Relaxed point defects in LuNbO4 (C2/c)

Each is one defect in a periodic cell, named by the atoms that it adds and removes. Nearby atoms may have rearranged, and its site needn't be the most stable one. Unless it was free, the lattice is the bulk crystal's, which may come from another functional.

O in place of one Nb atom (Lu10Nb9O41, charge -6, atomic moments summing to 0.9 μB), relaxed in r2SCAN:
60
Lattice="7.1217 5.4164 3.7574 7.1217 -5.4164 3.7574 3.291 5.4164 -7.4856" pbc="T T T"
O 4.419 5.3 -6.351
Nb 4.039 3.947 -4.974
O 6.461 5.979 -4.854
O 5.798 3.228 -4.846
Lu 7.829 4.076 -4.648
O 2.625 2.955 -4.173
O 7.537 2.288 -3.162
O 4.359 4.928 -3.134
O 11.653 5.029 -2.939
O 7.709 7.894 -2.872
Nb 6.031 1.228 -2.822
Lu 9.534 1.339 -2.785
O 11.246 7.953 -2.771
O 9.62 9.358 -2.78
O 7.462 4.975 -2.682
O 11.473 2.378 -2.495
O 4.515 2.244 -2.376
O 9.27 3.015 -1.298
O 6.219 0.289 -1.086
O 13.312 3.184 -1.022
Lu 11.258 4.091 -0.965
Nb 7.958 4.334 -0.967
O 9.469 0.21 -0.917
Lu 4.378 3.945 -0.9
O 9.558 5.544 -0.854
O 5.9 5.691 -0.8
O 12.682 5.941 -0.758
O 2.58 0.365 -0.741
O 6.51 3.065 -0.611
Nb 15.057 3.811 -0.594
O 4.265 2.203 0.486
O 11.122 2.208 0.491
O 4.692 -0.45 0.809
O 14.771 5.184 0.761
Nb 9.738 0.96 0.893
Lu 6.287 1.292 0.915
Lu 13.1 1.265 0.933
O 7.859 4.995 0.949
O 8.019 -0.451 0.994
Nb 2.64 1.369 1.013
Lu 9.563 6.729 1.008
O 11.261 5.008 1.103
O 8.371 2.171 1.324
O 6.117 2.973 2.317
O 12.856 3.027 2.472
O 9.37 -2.318 2.555
O 10.073 0.352 2.704
Lu 14.986 3.862 2.675
O 6.284 0.125 2.779
Nb 7.83 -1.13 2.89
Nb 11.476 4.236 2.851
Lu 7.973 3.982 2.993
O 6.488 -2.426 3.155
O 10.041 3.089 3.207
O 14.592 2.176 4.34
Lu 9.797 1.341 4.747
Nb 13.196 0.957 4.796
O 11.514 -0.463 4.998
O 11.814 2.21 5.105
O 13.496 0.25 6.582

Lu in place of one O atom (Lu11Nb10O39, charge +1), loosely relaxed in r2SCAN:
60
Lattice="7.1217 5.4164 3.7574 7.1217 -5.4164 3.7574 3.291 5.4164 -7.4856" pbc="T T T"
O 4.057 5.09 -6.381
O 5.726 3.02 -4.858
O 6.104 5.69 -4.773
Lu 7.793 3.935 -4.64
Nb 4.265 4.235 -4.641
O 2.737 3.227 -4.347
Lu 9.82 1.505 -3.053
O 7.646 2.22 -3.095
O 11.06 7.747 -3.055
Nb 5.921 1.246 -2.877
O 11.346 5.096 -2.929
Nb 9.614 6.566 -2.828
O 7.725 5.11 -2.738
O 4.503 2.409 -2.469
O 8.111 7.666 -2.458
O 11.718 2.338 -2.43
O 9.322 3.148 -1.291
O 6.031 0.36 -1.037
O 9.718 5.802 -1.048
Lu 7.972 1.389 -0.922
Lu 4.345 3.995 -0.887
Lu 11.408 4.029 -0.947
Nb 7.887 4.402 -0.941
O 2.456 0.276 -0.798
O 5.996 5.704 -0.833
O 13.107 5.677 -0.81
Nb 14.902 4.33 -0.741
O 6.501 3.059 -0.633
O 13.501 3.118 -0.536
O 4.059 2.299 0.578
O 11.248 2.381 0.554
O 4.447 -0.389 0.836
O 7.94 -0.286 0.855
O 11.416 -0.267 0.855
Lu 13.209 1.382 0.914
O 8.036 5.084 0.853
Nb 2.666 1.094 0.956
O 11.275 5.127 1.046
Lu 9.637 6.817 0.983
Nb 9.883 1.262 1.148
Lu 5.956 1.437 1.112
O 15.182 5.133 1.078
O 8.14 2.222 1.233
O 9.389 -2.323 2.461
O 12.854 3.055 2.517
O 5.886 3.067 2.606
Nb 8.048 -1.048 2.696
Lu 14.873 3.745 2.837
Lu 7.961 3.938 2.796
Nb 11.443 4.271 2.791
O 9.821 0.228 2.85
O 6.152 0.284 2.909
O 6.609 -2.286 3.016
O 10.022 3.01 3.019
O 14.71 2.215 4.364
Nb 13.223 1.095 4.697
Lu 9.78 1.367 4.745
O 11.516 -0.384 4.889
O 11.805 2.269 5.032
O 13.477 0.265 6.442

Lu in place of one O atom (Lu11Nb10O39, charge +3), loosely relaxed in r2SCAN:
60
Lattice="7.1217 5.4164 3.7574 7.1217 -5.4164 3.7574 3.291 5.4164 -7.4856" pbc="T T T"
O 4.04 5.104 -6.31
O 5.736 2.988 -4.802
O 6.15 5.68 -4.796
Lu 7.788 3.959 -4.669
Nb 4.267 4.202 -4.62
O 2.724 3.213 -4.355
Lu 9.801 1.509 -3.109
O 7.591 2.179 -3.052
O 11.08 7.758 -3.04
Nb 5.877 1.312 -2.898
O 11.325 5.092 -2.93
Nb 9.633 6.574 -2.818
O 7.705 5.099 -2.731
O 4.478 2.466 -2.518
O 8.118 7.664 -2.477
O 11.692 2.334 -2.443
O 9.285 3.114 -1.305
O 6.119 0.389 -1.129
Lu 11.401 4.032 -0.955
Nb 7.87 4.416 -0.951
O 9.691 5.765 -1.043
Lu 4.315 3.998 -0.86
O 2.431 0.246 -0.776
Lu 8.052 1.393 -0.826
O 5.991 5.666 -0.841
O 13.052 5.711 -0.757
O 6.532 3.029 -0.656
Nb 14.959 4.31 -0.728
O 13.517 3.163 -0.532
O 11.288 2.393 0.521
O 4.067 2.285 0.577
O 4.499 -0.393 0.789
O 11.351 -0.213 0.819
O 8.043 5.08 0.831
O 7.879 -0.303 0.868
Lu 13.23 1.385 0.888
Nb 2.646 1.103 0.957
Lu 9.596 6.812 0.991
Lu 5.949 1.417 1.135
O 15.348 5.125 1.085
O 11.293 5.18 1.06
O 8.137 2.214 1.233
Nb 9.957 1.357 1.302
O 9.365 -2.339 2.468
O 12.846 3.05 2.509
O 5.91 3.063 2.608
Nb 8.03 -1.06 2.691
Lu 14.867 3.743 2.82
Lu 7.966 3.94 2.79
Nb 11.446 4.267 2.769
O 9.833 0.191 2.903
O 6.129 0.294 2.929
O 10.022 2.955 2.896
O 6.571 -2.288 2.998
O 14.692 2.215 4.352
Nb 13.208 1.113 4.676
Lu 9.768 1.343 4.775
O 11.506 -0.391 4.94
O 11.774 2.269 5.011
O 13.517 0.281 6.409

Lu in place of one O atom (Lu11Nb10O39, charge +5), loosely relaxed in r2SCAN:
60
Lattice="7.1217 5.4164 3.7574 7.1217 -5.4164 3.7574 3.291 5.4164 -7.4856" pbc="T T T"
O 3.962 5.109 -6.2
O 5.756 2.93 -4.751
O 6.162 5.637 -4.806
Lu 7.791 3.97 -4.701
Nb 4.261 4.131 -4.577
O 2.717 3.128 -4.387
Lu 9.78 1.512 -3.154
Nb 5.829 1.327 -2.957
O 7.561 2.151 -3.025
O 11.384 5.049 -2.967
O 11.107 7.736 -3.044
O 7.736 5.101 -2.761
Nb 9.627 6.589 -2.846
O 4.447 2.493 -2.541
O 8.104 7.656 -2.499
O 11.653 2.316 -2.443
O 9.265 3.058 -1.302
O 6.101 0.432 -1.149
O 9.698 5.731 -1.083
Lu 11.379 4.004 -0.962
Nb 7.892 4.44 -0.976
Lu 7.984 1.395 -0.877
Lu 4.35 3.988 -0.855
O 6.005 5.658 -0.865
O 13.019 5.662 -0.759
O 2.408 0.213 -0.732
Nb 14.932 4.282 -0.713
O 6.54 3.031 -0.634
O 13.478 3.133 -0.529
O 11.151 2.328 0.513
O 4.02 2.307 0.597
O 4.548 -0.369 0.775
O 8.281 -0.156 0.784
O 11.265 -0.189 0.775
O 8.038 5.095 0.812
Lu 13.202 1.365 0.864
Nb 2.619 1.103 0.981
Lu 9.568 6.818 0.988
Lu 5.895 1.495 1.123
O 15.344 5.116 1.08
O 11.265 5.19 1.065
O 8.164 2.281 1.223
Nb 9.864 1.421 1.489
O 9.37 -2.313 2.495
O 12.837 3.074 2.451
O 5.911 3.053 2.643
Nb 8.031 -1.067 2.711
Lu 14.89 3.729 2.801
Lu 7.948 3.973 2.836
Nb 11.478 4.302 2.766
O 6.212 0.308 2.871
O 10.05 2.913 2.93
O 6.577 -2.257 2.972
O 9.946 0.236 2.956
O 14.668 2.266 4.381
Nb 13.219 1.091 4.667
Lu 9.801 1.342 4.844
O 11.524 -0.399 4.963
O 11.802 2.267 5.012
O 13.533 0.265 6.401

Lu in place of one O atom (Lu11Nb10O39, charge -1, atomic moments summing to 1.9 μB), loosely relaxed in r2SCAN:
60
Lattice="7.1217 5.4164 3.7574 7.1217 -5.4164 3.7574 3.291 5.4164 -7.4856" pbc="T T T"
O 4.093 5.101 -6.421
O 5.73 3.057 -4.876
O 6.12 5.706 -4.766
Lu 7.782 3.931 -4.634
Nb 4.197 4.254 -4.64
O 2.688 3.227 -4.317
O 7.658 2.255 -3.122
Lu 9.845 1.53 -3.048
O 11.026 7.754 -3.037
Nb 5.91 1.241 -2.869
O 11.352 5.122 -2.914
Nb 9.593 6.551 -2.808
O 7.75 5.112 -2.747
O 11.756 2.35 -2.449
O 4.459 2.37 -2.432
O 8.108 7.672 -2.432
O 9.402 3.115 -1.332
O 6.037 0.279 -1.016
Lu 7.917 1.475 -0.958
Lu 11.41 4.017 -0.953
O 9.739 5.792 -1.034
Lu 4.337 3.977 -0.871
Nb 7.882 4.377 -0.936
O 2.479 0.279 -0.82
O 5.998 5.702 -0.824
O 13.137 5.672 -0.834
Nb 14.889 4.366 -0.735
O 6.388 3.057 -0.601
O 13.512 3.131 -0.491
O 11.241 2.347 0.511
O 4.046 2.287 0.61
O 4.448 -0.373 0.85
O 7.892 -0.272 0.846
O 11.552 -0.353 0.914
Lu 13.197 1.362 0.939
O 8.022 5.086 0.874
Nb 2.664 1.058 0.959
Nb 9.927 1.092 0.955
O 11.254 5.1 1.03
Lu 9.619 6.818 0.976
Lu 5.98 1.462 1.113
O 15.188 5.174 1.084
O 8.177 2.226 1.227
O 9.368 -2.326 2.457
O 12.835 3.024 2.511
O 5.877 3.088 2.593
Nb 8.065 -1.005 2.691
O 9.797 0.226 2.813
Lu 14.83 3.796 2.837
Lu 7.977 3.906 2.769
Nb 11.45 4.283 2.791
O 6.167 0.305 2.911
O 6.624 -2.26 3.038
O 10.036 3.065 3.137
O 14.696 2.235 4.357
Nb 13.238 1.079 4.697
Lu 9.773 1.39 4.719
O 11.523 -0.374 4.876
O 11.824 2.258 5.05
O 13.473 0.272 6.455

Lu in place of one O atom (Lu11Nb10O39, charge -3), loosely relaxed in r2SCAN:
60
Lattice="7.1217 5.4164 3.7574 7.1217 -5.4164 3.7574 3.291 5.4164 -7.4856" pbc="T T T"
O 4.114 5.138 -6.467
O 5.719 3.033 -4.842
O 6.098 5.705 -4.769
Nb 4.125 4.269 -4.687
Lu 7.735 3.933 -4.626
O 2.653 3.206 -4.254
O 7.626 2.299 -3.111
Lu 9.849 1.534 -3.016
O 11.027 7.799 -3.002
Nb 5.898 1.211 -2.894
O 11.36 5.166 -2.9
O 4.505 4.987 -2.833
O 7.737 5.134 -2.752
Nb 9.576 6.583 -2.801
O 11.777 2.373 -2.462
O 8.101 7.709 -2.417
O 4.459 2.298 -2.345
O 9.438 3.161 -1.397
O 6.072 0.244 -1.003
Lu 7.886 1.565 -0.989
Lu 11.42 4.01 -0.969
O 9.738 5.805 -1.041
Lu 7.686 -1.56 -0.907
Lu 4.339 3.971 -0.863
Nb 7.885 4.361 -0.946
O 13.159 5.641 -0.876
O 2.506 0.271 -0.849
O 5.986 5.713 -0.822
Nb 14.888 4.374 -0.727
O 6.36 3.098 -0.519
O 13.513 3.119 -0.485
O 11.218 2.278 0.448
O 4.052 2.291 0.611
O 4.451 -0.348 0.875
O 7.817 -0.308 0.92
Nb 9.981 0.945 0.853
Nb 2.674 1.046 0.947
Lu 13.196 1.353 0.947
O 8.019 5.086 0.875
O 11.237 5.08 0.978
Lu 9.611 6.816 0.96
Lu 5.998 1.46 1.116
O 15.177 5.22 1.074
O 8.236 2.205 1.201
O 9.357 -2.341 2.463
O 12.834 3.018 2.462
O 5.899 3.071 2.602
Nb 8.056 -1.012 2.729
Lu 8.008 3.88 2.739
O 9.809 0.209 2.805
Nb 11.472 4.33 2.778
O 6.156 0.318 2.938
O 6.606 -2.255 3.058
O 10.057 3.091 3.195
O 14.68 2.242 4.345
Nb 13.243 1.066 4.702
Lu 9.773 1.415 4.707
O 11.551 -0.377 4.868
O 11.83 2.255 5.071
O 13.477 0.269 6.465

Lu in place of one O atom (Lu11Nb10O39, charge +2, atomic moments summing to 0.9 μB), loosely relaxed in r2SCAN:
60
Lattice="7.1217 5.4164 3.7574 7.1217 -5.4164 3.7574 3.291 5.4164 -7.4856" pbc="T T T"
O 4.035 5.094 -6.319
O 5.737 2.987 -4.827
O 6.13 5.668 -4.78
Lu 7.799 3.945 -4.65
Nb 4.275 4.194 -4.622
O 2.722 3.217 -4.361
Lu 9.808 1.525 -3.081
O 7.631 2.218 -3.074
O 11.078 7.75 -3.053
Nb 5.9 1.291 -2.881
O 11.339 5.091 -2.929
Nb 9.626 6.571 -2.818
O 7.723 5.102 -2.736
O 4.477 2.45 -2.499
O 8.117 7.672 -2.474
O 11.71 2.33 -2.432
O 9.331 3.137 -1.305
O 6.066 0.368 -1.071
Lu 11.41 4.032 -0.951
O 9.717 5.793 -1.044
Lu 7.999 1.411 -0.874
Lu 4.33 3.991 -0.874
Nb 7.881 4.393 -0.947
O 2.431 0.247 -0.779
O 5.972 5.687 -0.843
O 13.103 5.684 -0.772
Nb 14.932 4.321 -0.723
O 6.485 3.035 -0.649
O 13.518 3.132 -0.537
O 11.283 2.373 0.526
O 4.051 2.282 0.576
O 4.465 -0.401 0.81
O 11.337 -0.227 0.814
O 8.028 5.086 0.841
O 7.947 -0.275 0.853
Lu 13.229 1.375 0.9
Nb 2.651 1.087 0.963
Lu 9.613 6.815 0.986
Lu 5.944 1.431 1.114
O 15.275 5.139 1.095
O 11.28 5.153 1.056
O 8.128 2.243 1.219
Nb 9.922 1.358 1.281
O 9.371 -2.332 2.465
O 12.847 3.053 2.505
O 5.896 3.07 2.601
Nb 8.046 -1.045 2.69
Lu 14.863 3.748 2.83
Lu 7.954 3.945 2.789
Nb 11.448 4.271 2.774
O 9.837 0.207 2.895
O 6.147 0.296 2.914
O 10.018 2.953 2.894
O 6.598 -2.277 3.003
O 14.695 2.219 4.357
Nb 13.217 1.094 4.68
Lu 9.778 1.338 4.779
O 11.515 -0.399 4.923
O 11.79 2.264 5.012
O 13.497 0.277 6.431

Lu in place of one O atom (Lu11Nb10O39, charge +4, atomic moments summing to 0.8 μB), loosely relaxed in r2SCAN:
60
Lattice="7.1217 5.4164 3.7574 7.1217 -5.4164 3.7574 3.291 5.4164 -7.4856" pbc="T T T"
O 3.99 5.116 -6.235
O 5.759 2.947 -4.774
O 6.168 5.657 -4.81
Lu 7.797 3.968 -4.694
Nb 4.273 4.143 -4.604
O 2.717 3.163 -4.372
Lu 9.793 1.52 -3.135
O 7.582 2.163 -3.026
O 11.095 7.758 -3.026
Nb 5.86 1.322 -2.928
O 11.349 5.079 -2.941
Nb 9.633 6.584 -2.83
O 7.721 5.095 -2.75
O 4.464 2.48 -2.54
O 8.107 7.65 -2.486
O 11.674 2.332 -2.441
O 9.279 3.087 -1.295
O 6.126 0.419 -1.143
O 9.688 5.747 -1.06
Lu 11.392 4.022 -0.953
Nb 7.882 4.429 -0.968
Lu 4.331 3.995 -0.867
O 5.992 5.661 -0.863
Lu 8.04 1.391 -0.828
O 13.04 5.688 -0.756
O 2.409 0.235 -0.748
O 6.541 3.026 -0.656
Nb 14.947 4.302 -0.717
O 13.501 3.152 -0.53
O 11.236 2.36 0.518
O 4.046 2.301 0.586
O 4.529 -0.379 0.775
O 8.075 -0.247 0.838
O 11.298 -0.208 0.77
O 8.028 5.087 0.821
Lu 13.211 1.371 0.866
Nb 2.634 1.111 0.969
Lu 9.579 6.812 0.988
Lu 5.922 1.459 1.133
O 15.352 5.119 1.089
O 11.279 5.19 1.066
O 8.122 2.255 1.248
Nb 9.896 1.405 1.384
O 9.368 -2.337 2.485
O 12.843 3.065 2.477
O 5.905 3.056 2.637
Nb 8.046 -1.06 2.703
Lu 14.878 3.729 2.809
Lu 7.953 3.96 2.818
Nb 11.46 4.28 2.765
O 9.876 0.202 2.922
O 6.172 0.302 2.903
O 10.025 2.949 2.902
O 6.579 -2.264 2.984
O 14.676 2.234 4.364
Nb 13.211 1.095 4.666
Lu 9.784 1.332 4.803
O 11.515 -0.399 4.947
O 11.788 2.267 5.005
O 13.519 0.275 6.408

Lu in place of one O atom (Lu11Nb10O39, charge -2, atomic moments summing to 0.9 μB), loosely relaxed in r2SCAN:
60
Lattice="7.1217 5.4164 3.7574 7.1217 -5.4164 3.7574 3.291 5.4164 -7.4856" pbc="T T T"
O 4.08 5.09 -6.43
O 5.726 3.05 -4.873
O 6.087 5.68 -4.739
Lu 7.764 3.94 -4.628
Nb 4.178 4.257 -4.64
O 2.658 3.239 -4.306
O 7.658 2.262 -3.102
Lu 9.888 1.531 -3.029
O 11.008 7.762 -3.023
Nb 5.9 1.247 -2.881
O 11.354 5.129 -2.906
Nb 9.587 6.551 -2.792
O 7.753 5.116 -2.739
O 4.454 2.377 -2.443
O 11.779 2.361 -2.418
O 8.105 7.672 -2.429
O 9.413 3.124 -1.349
O 6.064 0.277 -1.04
Lu 11.428 4.016 -0.952
O 9.745 5.792 -1.024
O 2.458 0.246 -0.863
Lu 7.926 1.474 -0.95
Lu 4.326 3.972 -0.871
Nb 7.883 4.363 -0.933
O 5.988 5.692 -0.821
O 13.169 5.682 -0.841
Nb 14.91 4.367 -0.746
O 6.379 3.055 -0.6
O 13.533 3.141 -0.482
O 11.233 2.344 0.497
O 4.057 2.295 0.559
O 7.872 -0.265 0.846
O 4.494 -0.356 0.887
O 11.551 -0.37 0.931
Nb 2.681 1.022 0.944
Nb 9.943 1.066 0.928
Lu 13.185 1.359 0.943
O 8.006 5.095 0.868
O 11.311 5.125 1
Lu 9.622 6.811 0.978
Lu 5.956 1.46 1.106
O 15.209 5.168 1.068
O 8.186 2.241 1.209
O 9.352 -2.323 2.444
O 12.826 2.996 2.484
O 5.886 3.091 2.585
Nb 8.061 -0.995 2.695
O 9.783 0.223 2.812
Lu 14.778 3.802 2.831
Lu 8.006 3.9 2.762
Nb 11.422 4.303 2.807
O 6.169 0.317 2.923
O 6.621 -2.251 3.05
O 10.009 3.047 3.204
O 14.695 2.239 4.356
Nb 13.242 1.085 4.689
Lu 9.771 1.406 4.712
O 11.52 -0.375 4.874
O 11.831 2.251 5.076
O 13.474 0.278 6.453

Lu in place of one Nb atom (Lu11Nb9O40, charge -1, atomic moments summing to 0.9 μB), loosely relaxed in r2SCAN:
60
Lattice="7.1217 5.4164 3.7574 7.1217 -5.4164 3.7574 3.291 5.4164 -7.4856" pbc="T T T"
O 4.092 5.133 -6.406
O 5.758 3.112 -4.954
O 6.149 5.776 -4.822
Lu 7.815 4.059 -4.673
Nb 4.233 4.182 -4.727
O 2.757 3.026 -4.452
O 7.524 2.338 -3.127
O 11.213 7.9 -3.053
O 11.492 5.106 -2.924
Nb 6.06 1.215 -2.812
Lu 9.565 1.391 -2.796
Lu 9.572 6.638 -2.795
O 7.631 5.1 -2.664
O 4.571 2.321 -2.497
O 11.608 2.346 -2.461
O 7.91 7.883 -2.526
O 9.301 3.047 -1.249
O 6.251 0.352 -1.075
Lu 7.835 -1.392 -0.95
Lu 4.355 4.01 -0.937
Lu 11.315 4.057 -0.915
Nb 14.896 4.195 -0.883
Nb 7.899 4.265 -0.941
O 9.676 5.624 -0.932
O 9.488 0.3 -0.819
O 2.462 0.352 -0.789
O 12.978 5.775 -0.772
O 6.416 3.121 -0.605
O 13.384 3.109 -0.622
O 4.14 2.326 0.633
O 11.115 2.296 0.597
O 11.516 -0.39 0.763
O 4.526 -0.317 0.794
O 7.946 5.075 0.842
O 15.036 5.122 0.811
Nb 9.662 1.145 0.931
Nb 2.655 1.215 0.947
Lu 6.187 1.369 0.946
Lu 9.646 6.783 0.949
Lu 13.14 1.398 0.958
O 7.885 -0.342 1.051
O 11.309 5.097 1.099
O 8.221 2.301 1.288
O 9.417 -2.296 2.494
O 12.903 3.098 2.545
O 5.95 3.031 2.582
O 9.908 0.349 2.683
Nb 7.938 -1.145 2.836
O 6.16 0.211 2.826
Lu 7.998 4.02 2.847
Nb 11.478 4.258 2.826
O 13.042 0.351 2.965
O 6.54 -2.369 3.141
O 10.053 3.099 3.102
O 14.734 2.301 4.36
Nb 13.29 1.148 4.714
Lu 9.808 1.411 4.692
O 11.431 -0.381 4.875
O 11.841 2.302 5.052
O 13.459 0.301 6.466

Nb in place of one O atom (Lu10Nb11O39, charge +1), loosely relaxed in r2SCAN:
60
Lattice="7.1217 5.4164 3.7574 7.1217 -5.4164 3.7574 3.291 5.4164 -7.4856" pbc="T T T"
O 4.024 5.098 -6.365
O 5.739 3.032 -4.943
O 6.104 5.694 -4.777
Nb 4.267 4.171 -4.68
Lu 7.778 3.97 -4.63
O 2.716 3.199 -4.369
O 7.553 2.353 -3.073
O 11.067 7.766 -3.064
Lu 9.818 1.503 -3.013
O 11.417 5.122 -2.883
Nb 5.917 1.186 -2.774
Nb 9.588 6.622 -2.766
O 8.091 -0.161 -2.688
O 7.701 5.135 -2.713
O 4.501 2.396 -2.513
O 11.753 2.357 -2.478
O 8.119 7.756 -2.438
O 9.462 3.148 -1.364
Nb 7.875 1.658 -1.092
Nb 7.903 4.307 -0.968
O 9.744 5.788 -1.031
O 6.146 0.28 -0.945
Lu 4.334 3.976 -0.899
Lu 11.459 4.028 -0.934
O 5.936 5.711 -0.854
Lu 7.757 -1.49 -0.849
O 2.445 0.238 -0.792
Nb 14.93 4.362 -0.751
O 13.158 5.69 -0.773
O 6.361 3.084 -0.605
O 13.531 3.14 -0.52
O 11.242 2.313 0.53
O 4.094 2.25 0.591
O 4.437 -0.423 0.831
O 11.332 -0.286 0.769
O 8.024 5.043 0.838
Nb 2.687 1.086 0.948
Lu 13.255 1.399 0.925
O 8.153 2.217 1.009
Lu 9.615 6.799 0.974
O 7.796 -0.376 1.101
Nb 9.851 1.236 1.121
Lu 6.02 1.368 1.112
O 11.325 5.099 1.091
O 9.407 -2.368 2.496
O 12.885 3.055 2.507
O 5.906 3.097 2.569
Nb 8.035 -1.14 2.827
O 9.851 0.242 2.812
Lu 7.942 3.973 2.789
Nb 11.439 4.199 2.814
O 9.984 2.943 2.889
O 6.11 0.321 3.002
O 6.551 -2.3 3.051
O 14.712 2.227 4.347
Nb 13.242 1.099 4.651
Lu 9.791 1.343 4.751
O 11.495 -0.403 4.889
O 11.81 2.274 4.984
O 13.477 0.297 6.429

Nb in place of one O atom (Lu10Nb11O39, charge +3), loosely relaxed in r2SCAN:
60
Lattice="7.1217 5.4164 3.7574 7.1217 -5.4164 3.7574 3.291 5.4164 -7.4856" pbc="T T T"
O 4.017 5.096 -6.262
O 5.773 2.96 -4.803
O 6.181 5.648 -4.768
Lu 7.811 3.963 -4.657
Nb 4.273 4.117 -4.622
O 2.698 3.166 -4.388
O 11.075 7.738 -3.05
Lu 9.81 1.539 -3.036
O 7.626 2.29 -2.946
O 11.425 5.058 -2.934
Nb 5.903 1.313 -2.802
Nb 9.616 6.56 -2.781
O 7.783 5.059 -2.701
O 8.189 -0.195 -2.599
O 4.44 2.444 -2.543
O 8.118 7.663 -2.467
O 11.748 2.316 -2.418
O 9.459 3.073 -1.274
O 6.1 0.308 -1.06
Nb 7.916 4.229 -0.951
O 9.775 5.742 -1.04
Nb 7.939 1.477 -0.914
Lu 4.288 3.996 -0.892
Lu 11.462 4.02 -0.931
O 5.919 5.651 -0.864
O 2.397 0.224 -0.778
O 6.38 2.972 -0.698
Nb 14.944 4.361 -0.714
O 13.143 5.737 -0.693
O 13.536 3.172 -0.469
O 4.022 2.27 0.55
O 11.251 2.32 0.527
O 11.263 -0.226 0.731
O 4.469 -0.42 0.791
O 8.113 -0.126 0.773
O 7.975 5.076 0.8
Lu 13.23 1.338 0.909
Nb 2.654 1.052 0.973
Lu 9.57 6.796 0.97
Lu 5.934 1.453 1.075
O 8.105 2.385 1.073
O 11.3 5.152 1.089
Nb 9.807 1.409 1.25
O 9.344 -2.286 2.432
O 12.837 3.025 2.496
O 5.88 3.102 2.584
Nb 8.032 -1.011 2.709
O 9.842 0.284 2.842
O 9.974 2.919 2.839
Lu 14.854 3.781 2.823
Lu 7.918 3.989 2.802
Nb 11.439 4.227 2.775
O 6.205 0.326 2.897
O 6.609 -2.234 3.029
O 14.666 2.253 4.37
Nb 13.223 1.073 4.637
Lu 9.795 1.339 4.801
O 11.45 -0.407 4.931
O 11.804 2.262 5.004
O 13.473 0.304 6.432

Nb in place of one O atom (Lu10Nb11O39, charge +5), loosely relaxed in r2SCAN:
60
Lattice="7.1217 5.4164 3.7574 7.1217 -5.4164 3.7574 3.291 5.4164 -7.4856" pbc="T T T"
O 4.008 5.106 -6.257
O 5.763 2.958 -4.786
O 6.177 5.665 -4.78
Lu 7.787 3.967 -4.678
Nb 4.26 4.121 -4.625
O 2.733 3.083 -4.394
Lu 9.86 1.58 -3.132
O 7.669 2.22 -3.067
O 11.079 7.747 -3.05
O 11.413 5.069 -2.929
Nb 5.904 1.34 -2.818
Nb 9.619 6.583 -2.802
O 7.767 5.116 -2.726
O 4.464 2.479 -2.515
O 8.117 7.675 -2.498
O 8.269 -0.135 -2.415
O 11.727 2.345 -2.398
O 9.265 2.977 -1.221
O 6.082 0.379 -1.015
Nb 7.941 1.388 -1.033
Nb 7.904 4.424 -0.958
O 9.696 5.673 -1.044
Lu 4.281 4.005 -0.908
Lu 11.45 4.037 -0.912
O 6.008 5.592 -0.86
O 2.384 0.24 -0.756
O 6.564 2.944 -0.79
Nb 14.941 4.348 -0.737
O 13.128 5.716 -0.684
O 13.527 3.182 -0.472
O 4.049 2.285 0.547
O 11.201 2.346 0.517
O 8.166 -0.172 0.741
O 11.238 -0.205 0.722
O 4.457 -0.422 0.789
O 7.983 5.08 0.831
Lu 13.194 1.363 0.882
Nb 2.658 1.086 0.978
Lu 9.605 6.8 1.008
Lu 5.926 1.427 1.093
O 8.055 2.271 1.091
O 11.312 5.183 1.102
Nb 9.785 1.411 1.276
O 9.347 -2.282 2.459
O 12.842 3.034 2.5
O 5.874 3.102 2.59
Nb 8.04 -1.003 2.713
O 9.964 2.923 2.821
Lu 7.929 3.981 2.837
Nb 11.436 4.227 2.779
O 6.212 0.336 2.906
O 9.87 0.299 2.854
Lu 14.892 3.697 2.867
O 6.603 -2.213 2.966
O 14.677 2.208 4.406
Nb 13.207 1.077 4.661
Lu 9.778 1.34 4.822
O 11.461 -0.424 4.932
O 11.793 2.256 4.983
O 13.443 0.286 6.445

Nb in place of one O atom (Lu10Nb11O39, charge +7), loosely relaxed in r2SCAN:
60
Lattice="7.1217 5.4164 3.7574 7.1217 -5.4164 3.7574 3.291 5.4164 -7.4856" pbc="T T T"
O 4.014 4.989 -6.304
O 6.079 5.658 -4.847
O 5.765 2.879 -4.691
Lu 7.741 3.932 -4.684
Nb 4.336 4.142 -4.585
O 2.797 3.195 -4.25
Lu 9.626 1.105 -3.002
O 11.09 7.724 -3.017
Nb 5.869 1.122 -2.938
Nb 9.621 6.596 -2.938
O 7.568 2.153 -2.802
O 7.763 5.19 -2.824
O 11.469 2.403 -2.685
O 11.299 5.041 -2.746
O 8.145 7.698 -2.469
O 4.609 2.353 -2.38
O 9.188 3.321 -1.117
Lu 7.9 -1.518 -1.045
Nb 14.844 4.127 -0.951
O 9.636 5.921 -1.04
O 6.427 0.563 -0.95
Lu 4.338 4.03 -0.869
Nb 7.877 4.887 -0.902
Nb 7.846 1.953 -0.815
Lu 11.347 4.022 -0.792
O 12.934 5.64 -0.829
O 6.105 5.897 -0.778
O 2.437 0.2 -0.705
O 13.352 3.007 -0.723
O 9.232 0.511 -0.601
O 6.544 3.341 -0.429
O 4.026 2.305 0.63
O 11.202 2.356 0.654
O 4.477 -0.414 0.795
O 14.965 5.004 0.763
O 11.445 -0.247 0.873
Nb 2.583 1.138 0.942
Lu 13.233 1.437 0.864
O 8.111 5.257 0.942
Lu 9.651 6.894 1.051
Lu 5.827 1.282 1.186
O 8.035 1.93 1.205
O 11.404 5.146 1.206
Nb 9.901 1.185 1.259
O 9.411 -2.316 2.528
O 12.953 3.196 2.461
O 5.89 2.857 2.684
O 6.405 0.011 2.843
O 9.715 0.154 2.824
O 9.921 2.82 2.827
Lu 7.912 3.921 2.83
Nb 11.389 4.073 2.865
O 6.34 -2.653 3.013
Nb 7.892 -1.549 3.257
O 14.697 2.478 4.449
Lu 9.759 1.296 4.736
Nb 13.264 1.312 4.812
O 11.705 2.372 4.833
O 11.442 -0.341 4.857
O 13.429 0.135 6.375
